Relaxed surfaces of FLiBaTe (P4/nmm)

Miller indices refer to the conventional cell with roughly a = 4.5 Å, c = 9.7 Å. A slab's termination, or an adsorbate's site, needn't be the most stable one. Unless it was free, the lattice is the bulk crystal's, which may come from another functional.

A (001) slab (8 Ba, 8 F, 8 Li and 8 Te atoms), relaxed in r2SCAN+rVV10 with the first 18 atoms held:
32
Lattice="6.3694 0 0 0 6.3694 0 0 0 34.9864" pbc="T T F"
Ba 1.592 0 12.939
Ba 4.777 3.185 12.939
F 0 1.592 14.343
F 3.185 1.592 14.343
F 0 4.777 14.343
F 3.185 4.777 14.343
Ba 4.777 0 15.746
Ba 1.592 3.185 15.746
Te 1.592 0 17.493
Te 4.777 3.185 17.493
Li 0 1.592 19.139
Li 3.185 1.592 19.139
Li 0 4.777 19.139
Li 3.185 4.777 19.139
Te 4.777 0 20.785
Te 1.592 3.185 20.785
Ba 1.592 0 22.533
Ba 4.777 3.185 22.533
Te 1.592 0 7.925
Li 0.16 1.433 9.538
Li 3.025 1.433 9.538
Li 0.16 4.937 9.538
Li 3.025 4.937 9.538
Te 4.777 0 11.171
Te 1.592 3.185 11.171
F 0.08 1.512 23.959
F 3.104 1.512 23.959
F 0.08 4.857 23.959
F 3.104 4.857 23.959
Ba 4.777 0 25.347
Ba 1.592 3.185 25.347
Te 4.777 3.185 26.779

A (001) slab (6 Ba, 6 F, 6 Li and 6 Te atoms), relaxed in r2SCAN+rVV10 with the first 10 atoms held:
24
Lattice="4.5038 0 0 0 4.5038 0 0 0 44.5797" pbc="T T F"
Li 3.378 1.126 17.493
Li 1.126 3.378 17.493
Te 3.378 3.378 19.139
Ba 1.126 1.126 20.887
F 3.378 1.126 22.29
F 1.126 3.378 22.29
Ba 3.378 3.378 23.693
Te 1.126 1.126 25.44
Li 3.378 1.126 27.086
Li 1.126 3.378 27.086
Li 3.378 1.126 8.212
Te 3.378 3.378 9.473
Ba 1.126 1.126 11.292
F 3.378 1.126 12.688
F 1.126 3.378 12.701
Ba 3.378 3.378 14.098
Te 1.126 1.126 15.849
Te 3.378 3.378 28.731
Ba 1.126 1.126 30.481
F 3.378 1.126 31.879
F 1.126 3.378 31.891
Ba 3.378 3.378 33.287
Te 1.126 1.126 35.106
Li 1.126 3.378 36.367
